Relaxed structures from a DFT study of In on Zn's site in Zn2SnO4 (P4122)

They can include metastable forms and reference structures, such as a clean host or a free molecule. Learned potentials proposed many of the starting structures, and made any amorphous part.

A periodic cell (InO64Sn16Zn31, charge +1), relaxed in r2SCAN:
112
Lattice="6.133 6.133 -8.6148 6.133 -6.133 -8.6148 -6.133 6.133 -8.6148" pbc="T T T"
O 6.064 4.594 -23.654
Zn 4.693 6.126 -23.637
O 4.562 3.219 -21.631
O 4.563 6.082 -21.577
O 7.713 3.207 -21.461
Zn 6.136 4.764 -21.539
Zn 4.57 7.693 -20.437
O 2.943 4.56 -19.468
Sn 7.562 3.071 -19.394
O 6.196 4.571 -19.444
O 2.94 1.578 -19.311
O 6.194 1.567 -19.332
O 9.062 1.582 -19.282
O 2.918 7.717 -19.297
Zn 4.59 4.587 -18.307
O 7.675 0.041 -17.282
Sn 3.133 1.43 -17.25
O 1.593 2.919 -17.331
O 7.695 2.934 -17.314
O 1.567 6.187 -17.287
O 1.576 9.056 -17.311
O 4.589 0.04 -17.18
O 10.643 0.036 -17.172
Zn 6.132 1.373 -17.231
Sn 9.134 1.429 -17.211
O 4.564 6.191 -17.175
Sn 3.067 7.564 -17.23
O 4.57 2.935 -17.149
Zn 7.672 4.587 -16.156
Zn 1.561 4.597 -16.139
Zn 1.571 10.667 -16.13
O 3.202 1.581 -15.18
O 3.208 7.712 -15.161
Zn 4.763 -0.003 -15.07
O -0.081 1.572 -15.087
O 6.07 1.568 -15.13
O 9.324 1.577 -15.15
Sn 4.701 3.07 -15.069
Zn -1.375 6.144 -15.079
Zn 4.752 6.137 -15.078
O -0.056 7.705 -15.135
Sn -1.425 9.206 -15.086
O 3.212 -1.575 -14.991
O 6.074 -1.568 -15.014
O 9.338 -1.569 -14.993
Sn -1.475 3.085 -15.038
O -0.072 4.553 -15.031
O 3.201 4.551 -14.995
O 6.067 4.571 -15.018
Zn 1.593 1.564 -13.971
Zn 7.663 1.567 -13.972
Zn 1.561 7.692 -14.007
O 4.557 -2.923 -13.007
O 4.564 -0.055 -12.974
O -1.592 3.207 -12.988
O 4.551 3.207 -13.002
O -1.567 6.075 -12.987
O 4.563 6.075 -12.976
O 7.722 -2.926 -12.862
Sn 3.067 -1.431 -12.922
Zn 6.13 -1.366 -12.923
Sn 9.2 -1.426 -12.922
O 1.568 -0.058 -12.871
O 7.698 -0.058 -12.861
Sn 3.064 4.701 -12.925
Zn 0 4.766 -12.923
Zn 6.127 4.764 -12.922
O 1.567 6.078 -12.874
O 1.572 3.21 -12.84
O 7.701 3.219 -12.831
Zn -1.532 7.7 -11.876
Zn 4.538 7.697 -11.877
Zn 4.57 1.559 -11.84
O 2.929 -1.582 -10.852
O -3.208 4.564 -10.854
O 2.919 4.558 -10.856
O 6.213 -4.561 -10.76
Sn 7.607 -3.046 -10.813
O 6.202 -1.58 -10.817
Zn 1.378 0.004 -10.769
Zn 7.506 0.01 -10.768
Sn 1.428 3.065 -10.767
Sn 7.557 3.072 -10.761
O 0.057 4.565 -10.833
O 6.201 4.594 -10.808
Zn 1.368 6.13 -10.777
O 0.058 1.565 -10.713
O 2.923 1.579 -10.687
O 6.187 1.571 -10.712
Zn 4.57 -1.535 -9.709
Zn 4.561 4.532 -9.718
Zn -1.551 4.557 -9.7
O 1.566 0.058 -8.672
O 1.578 2.926 -8.698
O -4.512 6.171 -8.675
In 6.13 -4.743 -8.616
O 4.564 0.054 -8.56
Zn -0.001 1.371 -8.616
Sn 3.063 1.431 -8.619
Zn 6.132 1.369 -8.616
O 4.538 -3.213 -8.518
O -1.579 2.925 -8.534
O 4.555 2.923 -8.537
Zn 1.548 4.558 -7.533
O 3.214 1.584 -6.551
O -0.06 1.565 -6.519
Sn -1.43 3.065 -6.466
O 3.187 -1.574 -6.379
Zn 1.562 1.56 -5.411
Sn 3.062 -1.426 -4.309
O 1.568 -0.05 -4.27
Zn 1.438 -0.007 -2.209

A periodic cell (InO64Sn16Zn31, charge +1), relaxed in r2SCAN:
112
Lattice="6.133 6.133 -8.6148 6.133 -6.133 -8.6148 -6.133 6.133 -8.6148" pbc="T T T"
Zn 4.693 6.102 -23.704
O 6.075 4.576 -23.63
O 4.555 3.204 -21.623
O 4.576 6.073 -21.593
Sn 3.064 4.703 -21.531
Zn 6.105 4.694 -21.521
O 7.714 3.192 -21.444
Zn 4.562 7.689 -20.452
O 2.927 4.559 -19.464
Sn 7.559 3.058 -19.37
O 6.191 4.561 -19.432
O 2.926 1.581 -19.324
O 6.186 1.563 -19.326
O 9.058 1.574 -19.303
O 2.927 7.715 -19.299
Zn 4.569 4.58 -18.308
O 1.571 0.07 -17.261
O 7.697 0.05 -17.283
Sn 3.084 1.43 -17.278
O 1.586 2.919 -17.311
O 7.706 2.926 -17.305
O 1.571 6.197 -17.287
O 1.58 9.06 -17.315
O 4.57 0.055 -17.176
O 10.692 0.056 -17.18
Zn 6.138 1.366 -17.228
Sn 9.19 1.427 -17.238
O 4.567 6.192 -17.174
Zn 0.003 7.506 -17.231
Sn 3.07 7.57 -17.231
O 4.556 2.928 -17.144
Zn 1.557 4.59 -16.168
Zn 1.559 10.692 -16.155
O -0.12 1.558 -15.165
O 3.24 1.568 -15.188
O 9.328 1.579 -15.166
O 3.214 7.711 -15.16
Zn 4.777 -0.012 -15.078
O 6.068 1.57 -15.129
Sn -1.484 3.093 -15.093
Sn 4.729 3.093 -15.084
Zn -1.365 6.137 -15.076
Zn 4.76 6.151 -15.078
O -0.051 7.698 -15.132
Sn -1.426 9.196 -15.08
O 3.203 -1.58 -14.977
O 6.077 -1.563 -15.014
O 9.341 -1.58 -14.988
O -0.056 4.539 -15.022
O 3.193 4.533 -14.984
O 6.08 4.59 -15.017
In 1.552 1.552 -13.998
Zn 7.685 1.564 -13.997
Zn 1.565 7.687 -14.006
O 4.577 -2.943 -13.006
O 4.538 -0.055 -12.974
O -1.579 3.2 -13.019
O 4.53 3.194 -13.014
O -1.563 6.075 -12.982
O 4.586 6.087 -12.979
Sn 3.094 -1.486 -12.904
Zn 6.137 -1.363 -12.921
O 7.701 -0.052 -12.87
Sn -3.067 4.707 -12.917
Sn 3.093 4.732 -12.915
Zn -0.009 4.777 -12.92
Zn 6.146 4.768 -12.921
O 1.571 6.072 -12.872
O 7.713 -2.921 -12.841
O 1.56 -0.121 -12.832
O 1.569 3.242 -12.807
O 7.708 3.213 -12.84
Zn -1.551 7.69 -11.854
Zn 4.585 1.559 -11.828
O 2.928 4.558 -10.854
Sn 7.564 -3.058 -10.775
O 2.923 -1.585 -10.844
O 6.191 -1.56 -10.825
Zn 7.514 0.005 -10.769
Sn 7.567 3.069 -10.769
O -3.206 4.56 -10.85
O 0.06 4.573 -10.824
O 6.193 4.57 -10.826
Zn 1.373 6.142 -10.771
O 6.199 -4.567 -10.717
Zn 1.369 -0.015 -10.722
O 0.073 1.572 -10.734
O 2.917 1.587 -10.686
O 6.196 1.568 -10.712
Sn 1.431 3.086 -10.715
Zn 4.577 -1.556 -9.694
Zn -1.56 4.573 -9.696
Zn 4.58 4.57 -9.695
Zn 6.115 -4.766 -8.658
O 1.569 0.064 -8.663
O 1.582 2.925 -8.671
O 4.57 0.055 -8.559
Zn -0.001 1.372 -8.611
Sn 3.075 1.431 -8.609
O 4.546 -3.208 -8.538
O -1.571 2.928 -8.535
O 4.559 2.927 -8.534
Zn 1.556 -1.551 -7.539
Zn 1.561 4.578 -7.525
O -0.051 1.572 -6.519
O 3.216 1.579 -6.543
Sn -1.423 3.067 -6.466
O 3.192 -1.556 -6.376
Zn 1.565 1.563 -5.388
O 1.574 -0.05 -4.252
Zn -1.554 1.559 -3.221
Zn 1.38 -0.003 -2.158

A periodic cell (InO160Sn40Zn79, charge +1), relaxed in r2SCAN:
280
Lattice="6.133 12.266 -8.6148 6.133 12.266 8.6148 12.266 -6.133 -8.6148" pbc="T T T"
O 18.313 7.703 -15.08
Zn 16.95 6.121 -15.009
O 16.825 3.211 -13.009
O 16.822 6.07 -12.953
O 16.807 9.341 -12.981
Sn 15.321 4.687 -12.908
O 13.829 6.07 -12.862
Zn 18.397 10.896 -12.912
O 13.841 9.342 -12.834
O 19.972 9.343 -12.837
Zn 16.833 7.687 -11.817
Zn 13.646 0.006 -10.772
Sn 13.692 3.061 -10.765
O 15.188 4.548 -10.845
O 12.322 4.562 -10.822
Zn 13.637 6.128 -10.761
Sn 13.696 9.196 -10.763
Sn 19.83 9.199 -10.764
O 12.327 10.698 -10.824
O 15.188 10.689 -10.842
O 18.456 10.698 -10.821
Zn 19.774 12.264 -10.766
O 12.322 1.558 -10.712
O 15.194 1.576 -10.686
O 12.322 7.697 -10.713
O 15.187 7.708 -10.679
O 18.46 7.696 -10.713
O 18.457 13.827 -10.715
O 21.328 13.843 -10.686
Zn 10.702 4.577 -9.698
Zn 16.839 4.576 -9.694
Zn 10.72 10.691 -9.692
Zn 16.84 10.709 -9.691
O 13.835 0.056 -8.672
O 13.84 2.92 -8.696
O 13.833 6.188 -8.667
O 7.715 9.06 -8.697
O 13.841 9.056 -8.694
O 7.76 12.306 -8.669
O 13.844 12.321 -8.666
O 19.965 12.323 -8.668
O 19.977 15.189 -8.7
In 12.266 -4.741 -8.612
O 10.699 0.053 -8.557
Zn 12.265 1.377 -8.613
Sn 15.335 1.436 -8.616
O 10.702 6.188 -8.56
O 16.833 6.191 -8.562
Zn 12.269 7.503 -8.612
Zn 18.4 7.506 -8.613
Sn 9.204 7.562 -8.616
Sn 15.332 7.563 -8.61
O 10.733 12.313 -8.56
O 16.839 12.322 -8.559
Zn 12.298 13.642 -8.597
Zn 18.402 13.64 -8.612
Sn 15.344 13.698 -8.619
Sn 21.465 13.694 -8.616
O 10.69 2.926 -8.534
O 10.691 9.058 -8.528
O 16.821 9.059 -8.532
O 16.825 15.194 -8.531
Zn 13.829 -1.526 -7.517
Zn 7.691 4.571 -7.545
Zn 13.82 4.569 -7.543
Zn 7.71 10.664 -7.512
Zn 13.824 10.702 -7.54
Zn 19.953 10.703 -7.545
Zn 19.943 16.823 -7.538
O 9.332 13.848 -6.56
O 9.324 -4.558 -6.532
Zn 10.889 0.007 -6.457
O 9.342 1.574 -6.547
O 12.208 1.563 -6.515
O 15.475 1.577 -6.545
Sn 10.834 3.067 -6.464
Zn 10.889 6.129 -6.461
Zn 17.022 6.132 -6.464
O 6.079 7.712 -6.518
O 9.341 7.712 -6.545
O 12.209 7.694 -6.514
O 15.476 7.708 -6.541
O 18.339 7.698 -6.514
Sn 4.701 9.205 -6.464
Sn 10.84 9.195 -6.458
Sn 16.968 9.201 -6.464
Zn 17.023 12.267 -6.461
O 12.204 13.833 -6.511
O 15.474 13.841 -6.546
O 18.34 13.833 -6.513
O 21.608 13.849 -6.545
Sn 10.836 15.337 -6.454
Sn 16.964 15.332 -6.46
Zn 17.016 18.395 -6.463
Sn 10.786 -3.047 -6.414
O 9.318 -1.572 -6.367
O 12.195 -1.583 -6.411
O 9.338 4.553 -6.38
O 12.209 4.565 -6.406
O 15.47 4.554 -6.379
O 6.062 10.727 -6.423
O 9.347 10.688 -6.373
O 12.211 10.697 -6.402
O 15.472 10.687 -6.378
O 18.341 10.7 -6.406
Zn 10.897 12.263 -6.449
O 12.206 16.835 -6.406
O 15.467 16.819 -6.379
O 18.337 16.832 -6.402
O 21.596 16.826 -6.372
Zn 7.695 1.559 -5.393
Zn 13.828 1.557 -5.39
Zn 7.698 7.685 -5.388
Zn 13.828 7.685 -5.392
Zn 13.832 13.822 -5.388
Zn 19.959 13.822 -5.391
Zn 19.924 19.959 -5.361
Zn 7.72 13.826 -5.347
O 10.698 -0.06 -4.362
O 4.557 3.211 -4.398
O 10.689 3.205 -4.394
O 16.825 3.21 -4.388
O 4.575 6.082 -4.368
O 10.7 6.073 -4.362
O 16.832 6.07 -4.356
O 10.691 9.338 -4.388
O 16.825 9.341 -4.389
O 10.696 12.208 -4.36
O 16.833 12.205 -4.356
O 10.682 15.471 -4.389
O 16.82 15.473 -4.39
O 10.7 18.341 -4.362
O 16.829 18.341 -4.363
Zn 6.13 -1.376 -4.306
Sn 9.188 -1.418 -4.288
O 13.83 -0.059 -4.257
Sn 9.199 4.699 -4.31
Sn 15.329 4.696 -4.312
Zn 6.139 4.755 -4.311
Zn 12.264 4.755 -4.309
O 7.701 6.074 -4.255
O 13.835 6.075 -4.251
Sn 9.202 10.829 -4.302
Sn 15.331 10.834 -4.311
Zn 6.132 10.887 -4.303
Zn 12.266 10.891 -4.306
Zn 18.397 10.897 -4.314
O 7.698 12.202 -4.254
O 13.832 12.206 -4.254
O 19.966 12.207 -4.252
Sn 9.199 16.97 -4.303
Zn 12.267 17.026 -4.305
Sn 15.328 16.966 -4.309
Zn 18.392 17.023 -4.304
O 13.831 18.343 -4.252
O 7.69 -0.051 -4.249
O 7.711 3.203 -4.226
O 13.843 3.202 -4.226
O 7.709 9.34 -4.229
O 13.85 9.333 -4.224
O 19.989 9.341 -4.247
O 13.841 15.47 -4.226
O 19.974 15.464 -4.221
Zn 4.601 1.562 -3.254
Zn 16.81 7.693 -3.259
Zn 10.712 1.565 -3.236
Zn 4.579 7.696 -3.235
Zn 10.707 7.69 -3.235
Zn 10.711 13.826 -3.229
Zn 16.841 13.83 -3.236
Zn 10.711 19.959 -3.236
Zn 16.842 19.955 -3.233
Sn 7.57 3.063 -2.156
Sn 13.695 3.06 -2.157
O 2.947 4.563 -2.247
O 6.198 4.566 -2.213
O 9.06 4.553 -2.24
O 12.322 4.561 -2.21
O 15.188 4.554 -2.238
Zn 7.511 6.133 -2.157
Zn 13.632 6.125 -2.161
Sn 7.564 9.196 -2.156
Sn 13.696 9.201 -2.159
Sn 19.877 9.22 -2.197
O 6.191 10.698 -2.208
O 9.057 10.688 -2.236
O 12.326 10.701 -2.209
O 15.195 10.684 -2.237
O 18.47 10.685 -2.201
Zn 13.642 12.27 -2.156
Sn 13.698 15.333 -2.156
O 9.056 16.823 -2.236
O 12.325 16.835 -2.21
O 15.19 16.822 -2.239
Zn 13.642 18.401 -2.155
Sn 13.701 21.469 -2.152
Zn 7.505 0 -2.145
O 2.941 1.578 -2.078
O 6.19 1.567 -2.092
O 9.064 1.575 -2.073
O 6.19 7.697 -2.101
O 9.06 7.711 -2.072
O 12.328 7.698 -2.102
O 18.485 7.704 -2.143
Zn 7.509 12.262 -2.148
O 9.058 13.843 -2.074
O 12.325 13.833 -2.101
O 15.194 13.842 -2.072
O 12.324 19.975 -2.098
O 15.195 19.984 -2.07
O 15.2 7.713 -2.048
Zn 16.831 4.531 -1.104
Zn 4.594 4.593 -1.08
Zn 10.702 4.574 -1.083
Zn 10.704 10.711 -1.083
Zn 16.835 10.732 -1.095
Zn 10.706 16.844 -1.083
O 1.595 2.923 -0.1
O 7.714 2.923 -0.084
O 7.692 6.19 -0.056
O 13.798 6.179 -0.052
O 7.707 9.058 -0.086
O 13.829 9.072 -0.08
O 7.701 12.324 -0.052
O 13.834 12.327 -0.058
O 7.71 15.189 -0.081
O 13.843 15.192 -0.086
O 13.835 18.458 -0.056
Sn 3.14 1.434 -0.018
Zn 6.132 7.512 0
Zn 12.232 7.512 -0.015
Sn 9.191 7.563 -0.001
Sn 15.259 7.563 0.024
Zn 12.266 13.643 -0.004
Sn 9.203 13.697 -0.004
Sn 15.334 13.701 -0.003
Zn 12.269 19.771 -0.001
O 4.571 2.942 0.083
O 4.567 6.194 0.058
O 10.688 6.187 0.053
O 16.773 6.17 0.06
O 4.555 9.062 0.083
O 10.685 9.057 0.077
O 16.803 9.055 0.103
O 10.702 12.323 0.05
O 10.688 15.195 0.077
O 10.702 18.459 0.053
O 10.687 21.326 0.083
Zn 7.689 4.571 1.071
Zn 7.685 10.703 1.069
Zn 13.805 10.725 1.079
O 6.076 7.704 2.101
O 9.338 7.709 2.068
O 12.204 7.697 2.093
Sn 10.831 9.197 2.147
Zn 10.89 12.268 2.15
O 9.346 13.843 2.065
O 12.209 13.832 2.096
Sn 10.837 15.336 2.144
Zn 10.9 18.405 2.148
O 3.202 4.553 2.239
Zn 4.762 6.14 2.156
Sn 4.702 9.202 2.153
O 6.074 10.702 2.209
O 9.336 10.683 2.229
O 12.201 10.699 2.211
O 9.341 16.824 2.227
O 12.209 16.836 2.204
Zn 7.694 7.688 3.226
Zn 7.7 13.819 3.208
O 10.688 9.334 4.219
O 10.697 12.204 4.25
Sn 9.205 10.821 4.292
Zn 6.133 10.888 4.305
O 7.707 12.205 4.345
Sn 9.21 16.981 4.287
O 7.706 9.342 4.393
O 6.208 10.726 6.425
O 9.068 10.695 6.373
Zn 7.583 12.257 6.402

A periodic cell (InO64Sn16Zn31, charge +1), relaxed in HSE06:
112
Lattice="6.133 6.133 -8.6148 6.133 -6.133 -8.6148 -6.133 6.133 -8.6148" pbc="T T T"
O 6.047 4.584 -23.656
Zn 4.683 6.123 -23.639
O 4.554 3.211 -21.639
O 4.556 6.065 -21.577
Zn 6.137 4.75 -21.539
O 7.722 3.203 -21.449
Zn 4.574 7.686 -20.439
O 2.946 4.55 -19.479
Sn 7.575 3.072 -19.391
O 6.213 4.563 -19.44
O 2.939 1.585 -19.297
O 6.211 1.576 -19.336
O 9.067 1.59 -19.274
O 2.922 7.723 -19.287
Zn 4.598 4.594 -18.309
O 1.616 0.058 -17.281
O 7.685 0.062 -17.278
O 1.589 2.922 -17.336
O 7.707 2.939 -17.321
O 1.572 6.205 -17.284
O 1.584 9.065 -17.319
O 4.579 0.061 -17.184
O 10.647 0.057 -17.181
Sn 3.127 1.44 -17.247
Zn 6.132 1.388 -17.231
Sn 9.139 1.441 -17.214
O 4.558 6.208 -17.179
Sn 3.066 7.575 -17.229
O 4.558 2.94 -17.142
Zn 7.666 4.594 -16.153
Zn 1.553 4.608 -16.137
Zn 1.566 10.674 -16.127
O 3.196 1.589 -15.188
O 9.324 1.584 -15.165
O 3.203 7.719 -15.17
Zn 4.754 -0.002 -15.071
O -0.097 1.575 -15.099
O 6.053 1.576 -15.127
Sn 4.689 3.071 -15.072
Zn -1.383 6.143 -15.077
Zn 4.745 6.136 -15.078
O -0.071 7.712 -15.13
Sn -1.437 9.204 -15.085
O 3.208 -1.584 -14.98
O 9.334 -1.577 -14.984
Sn -1.482 3.085 -15.041
O -0.087 4.547 -15.033
O 3.195 4.545 -14.986
O 6.051 4.563 -15.022
Zn 1.581 1.555 -13.975
Zn 7.661 1.559 -13.978
Zn 1.556 7.688 -14.003
O 4.55 -2.931 -13.014
O 4.559 -0.072 -12.971
O -1.599 3.2 -13.001
O 4.542 3.203 -13.014
O -1.574 6.06 -12.981
O 4.556 6.059 -12.971
Sn 3.068 -1.441 -12.921
Zn 6.13 -1.38 -12.926
Sn 9.199 -1.438 -12.923
O 1.575 -0.074 -12.876
O 7.705 -0.074 -12.867
Sn 3.062 4.691 -12.927
Zn 0.001 4.753 -12.922
Zn 6.127 4.75 -12.923
O 1.572 6.061 -12.877
O 7.729 -2.933 -12.849
O 1.58 3.202 -12.833
O 7.709 3.211 -12.824
Zn -1.531 7.692 -11.869
Zn 4.55 7.689 -11.872
Zn 4.575 1.555 -11.845
O 2.935 -1.587 -10.862
O 2.922 4.549 -10.868
O -3.203 4.556 -10.863
Sn 7.614 -3.046 -10.81
O 6.218 -1.586 -10.815
Zn 1.386 0.004 -10.769
Zn 7.514 0.01 -10.77
Sn 1.438 3.063 -10.769
Sn 7.568 3.071 -10.762
O 0.073 4.558 -10.828
O 6.216 4.583 -10.806
Zn 1.376 6.131 -10.777
O 6.229 -4.557 -10.748
O 0.072 1.572 -10.718
O 2.928 1.586 -10.678
O 6.202 1.579 -10.718
Zn 4.578 -1.524 -9.711
Zn 4.565 4.539 -9.721
Zn -1.544 4.564 -9.697
O 1.572 0.075 -8.668
O 1.585 2.932 -8.709
In 6.13 -4.73 -8.615
O 4.559 0.072 -8.563
Zn -0.001 1.386 -8.616
Sn 3.064 1.442 -8.619
Zn 6.132 1.385 -8.616
O 4.542 -3.21 -8.514
O -1.587 2.932 -8.523
O 4.547 2.931 -8.528
Zn 1.542 4.565 -7.535
O 3.209 1.59 -6.561
O -0.075 1.572 -6.515
Sn -1.439 3.064 -6.463
O 3.185 -1.584 -6.368
O -0.075 4.558 -6.405
Zn 1.557 1.553 -5.409
Sn 3.063 -1.438 -4.309
O 1.575 -0.068 -4.27
Zn 1.448 -0.011 -2.208

A periodic cell (InO64Sn16Zn31, net moment 1 μB), relaxed in HSE06:
112
Lattice="6.133 6.133 -8.6148 6.133 -6.133 -8.6148 -6.133 6.133 -8.6148" pbc="T T T"
O 6.051 4.584 -23.657
Zn 4.682 6.123 -23.641
O 4.556 3.211 -21.641
O 4.559 6.066 -21.579
O 7.721 3.204 -21.453
Sn 3.071 4.696 -21.541
Zn 6.138 4.749 -21.544
Zn 4.575 7.687 -20.441
O 2.947 4.55 -19.48
Sn 7.574 3.07 -19.395
O 6.211 4.564 -19.444
O 2.942 1.582 -19.303
O 6.209 1.575 -19.338
O 9.066 1.587 -19.278
O 2.923 7.721 -19.289
Zn 4.597 4.592 -18.311
O 1.623 0.051 -17.287
O 7.682 0.058 -17.283
Sn 3.131 1.438 -17.25
O 1.595 2.922 -17.335
O 7.703 2.938 -17.324
O 1.573 6.204 -17.287
O 1.585 9.06 -17.322
O 4.585 0.057 -17.184
O 10.643 0.05 -17.179
Zn 6.133 1.389 -17.233
Sn 9.139 1.439 -17.217
O 4.562 6.206 -17.18
Sn 3.069 7.572 -17.23
O 4.563 2.939 -17.143
Zn 7.669 4.593 -16.156
Zn 1.556 4.604 -16.14
Zn 1.568 10.671 -16.13
O 3.2 1.587 -15.189
O 9.324 1.582 -15.164
O 3.204 7.717 -15.171
Zn 4.756 -0.003 -15.073
O -0.094 1.574 -15.094
O 6.058 1.574 -15.128
Sn 4.693 3.07 -15.072
Zn -1.381 6.142 -15.08
Zn 4.747 6.136 -15.08
O -0.068 7.71 -15.133
Sn -1.434 9.203 -15.087
O 3.21 -1.583 -14.982
O 9.334 -1.578 -14.987
Sn -1.48 3.085 -15.042
O -0.083 4.547 -15.033
O 3.199 4.545 -14.989
O 6.055 4.564 -15.023
Zn 1.584 1.556 -13.977
Zn 7.664 1.558 -13.978
Zn 1.557 7.688 -14.004
O 4.552 -2.929 -13.018
O 4.561 -0.071 -12.974
O -1.596 3.201 -13.001
O 4.545 3.203 -13.014
O -1.572 6.059 -12.986
O 4.558 6.06 -12.977
O 7.73 -2.931 -12.85
Sn 3.069 -1.44 -12.922
Zn 6.132 -1.381 -12.927
O 1.575 -0.073 -12.875
O 7.706 -0.074 -12.866
Sn 3.064 4.693 -12.929
Zn 6.128 4.749 -12.923
Zn 0.001 4.752 -12.924
O 1.572 6.062 -12.877
O 1.581 3.204 -12.835
O 7.71 3.211 -12.826
Zn -1.53 7.691 -11.873
Zn 4.549 7.689 -11.875
Zn 4.576 1.555 -11.847
O 2.934 -1.587 -10.862
O 2.923 4.55 -10.868
O -3.201 4.556 -10.865
O 6.227 -4.56 -10.758
Sn 7.612 -3.05 -10.807
O 6.217 -1.586 -10.819
Zn 1.386 0.002 -10.771
Zn 7.514 0.009 -10.772
Sn 1.438 3.064 -10.771
Sn 7.568 3.071 -10.765
O 0.072 4.557 -10.831
O 6.216 4.583 -10.81
Zn 1.376 6.13 -10.779
O 0.072 1.571 -10.718
O 2.929 1.584 -10.68
O 6.201 1.577 -10.718
Zn 4.578 -1.529 -9.712
Zn 4.566 4.538 -9.722
Zn -1.544 4.564 -9.699
O 1.572 0.074 -8.671
O 1.586 2.929 -8.711
In 6.132 -4.732 -8.619
O 4.561 0.07 -8.564
Zn 0 1.387 -8.618
Sn 3.066 1.439 -8.621
Zn 6.133 1.384 -8.618
O 4.539 -3.209 -8.515
O -1.585 2.93 -8.526
O 4.549 2.927 -8.53
Zn 1.544 4.563 -7.539
O 3.21 1.589 -6.562
O -0.071 1.571 -6.518
Sn -1.438 3.062 -6.467
O 3.185 -1.582 -6.372
O -0.072 4.557 -6.406
Zn 1.559 1.554 -5.41
Sn 3.064 -1.438 -4.312
O 1.575 -0.067 -4.273
Zn 1.45 -0.01 -2.211

A periodic cell (InO64Sn16Zn31, charge +1), relaxed in DD-RSH-CAM:
112
Lattice="6.133 6.133 -8.6148 6.133 -6.133 -8.6148 -6.133 6.133 -8.6148" pbc="T T T"
Zn 4.674 6.122 -23.639
O 4.545 3.21 -21.65
O 4.551 6.048 -21.577
Zn 6.136 4.738 -21.538
O 7.729 3.204 -21.436
Zn 4.58 7.682 -20.441
O 2.945 4.541 -19.492
Sn 7.584 3.07 -19.389
O 6.229 4.557 -19.438
O 2.938 1.592 -19.286
O 6.227 1.582 -19.337
O 9.067 1.597 -19.264
O 2.923 7.731 -19.277
Zn 4.602 4.6 -18.308
O 1.619 0.079 -17.279
O 7.692 0.08 -17.277
O 1.595 2.92 -17.346
O 7.715 2.938 -17.332
O 1.578 6.223 -17.282
O 1.592 9.064 -17.332
O 4.572 0.079 -17.185
O 10.645 0.079 -17.183
Sn 3.124 1.45 -17.247
Zn 6.132 1.399 -17.231
Sn 9.14 1.45 -17.215
O 4.552 6.226 -17.182
Sn 3.067 7.584 -17.23
O 4.549 2.938 -17.13
Zn 7.662 4.6 -16.154
Zn 1.549 4.615 -16.136
Zn 1.56 10.679 -16.13
O 3.197 1.597 -15.198
O 9.325 1.591 -15.176
O 3.202 7.727 -15.182
Zn 4.743 -0.003 -15.071
O -0.111 1.583 -15.101
O 6.037 1.582 -15.125
Sn 4.68 3.07 -15.073
Zn -1.395 6.144 -15.077
Zn 4.734 6.136 -15.079
O -0.089 7.719 -15.128
Sn -1.449 9.204 -15.084
O 3.206 -1.592 -14.97
O 9.335 -1.583 -14.974
Sn -1.491 3.083 -15.042
O -0.104 4.541 -15.034
O 3.196 4.537 -14.974
O 6.034 4.557 -15.025
O -0.101 10.708 -15.041
Zn 1.576 1.55 -13.971
Zn 7.657 1.552 -13.978
Zn 1.55 7.682 -14.002
O 4.541 -2.931 -13.026
O 4.553 -0.09 -12.97
O -1.607 3.202 -13.014
O 4.534 3.204 -13.027
O -1.581 6.041 -12.98
O 4.549 6.041 -12.971
Sn 3.069 -1.45 -12.923
Zn 6.13 -1.392 -12.927
Sn 9.202 -1.446 -12.926
O 1.582 -0.092 -12.876
O 7.711 -0.092 -12.868
Zn 0 4.74 -12.921
Sn 3.062 4.683 -12.925
Zn 6.127 4.738 -12.924
O 1.578 6.043 -12.878
O 7.738 -2.931 -12.834
O 1.59 3.202 -12.821
O 7.718 3.211 -12.813
Zn -1.526 7.685 -11.87
Zn 4.555 7.683 -11.876
Zn 4.581 1.55 -11.846
O 2.935 -1.595 -10.874
O -3.204 4.55 -10.873
O 2.925 4.541 -10.877
Sn 7.621 -3.049 -10.806
O 6.235 -1.592 -10.814
Zn 1.397 0.003 -10.769
Zn 7.526 0.01 -10.77
Sn 1.448 3.065 -10.769
Sn 7.579 3.071 -10.764
O 0.09 4.551 -10.826
O 6.232 4.575 -10.806
Zn 1.388 6.13 -10.777
O 6.243 -4.551 -10.746
O 0.09 1.579 -10.72
O 2.929 1.594 -10.666
O 6.22 1.586 -10.719
Zn 4.582 -1.517 -9.712
Zn 4.571 4.545 -9.718
Zn -1.539 4.571 -9.695
O 1.578 0.093 -8.666
O 1.593 2.931 -8.721
In 6.132 -4.716 -8.616
O 4.553 0.09 -8.566
Zn -0.001 1.398 -8.616
Zn 6.132 1.397 -8.616
Sn 3.064 1.451 -8.617
O 4.536 -3.212 -8.502
O -1.595 2.931 -8.511
O 4.539 2.931 -8.516
Zn 1.536 4.571 -7.537
O 3.208 1.598 -6.571
O -0.092 1.579 -6.513
Sn -1.45 3.065 -6.463
O 3.186 -1.592 -6.356
O -0.092 4.552 -6.407
Zn 1.55 1.549 -5.407
Sn 3.062 -1.446 -4.307
O 1.58 -0.085 -4.271
Zn 1.457 -0.012 -2.208
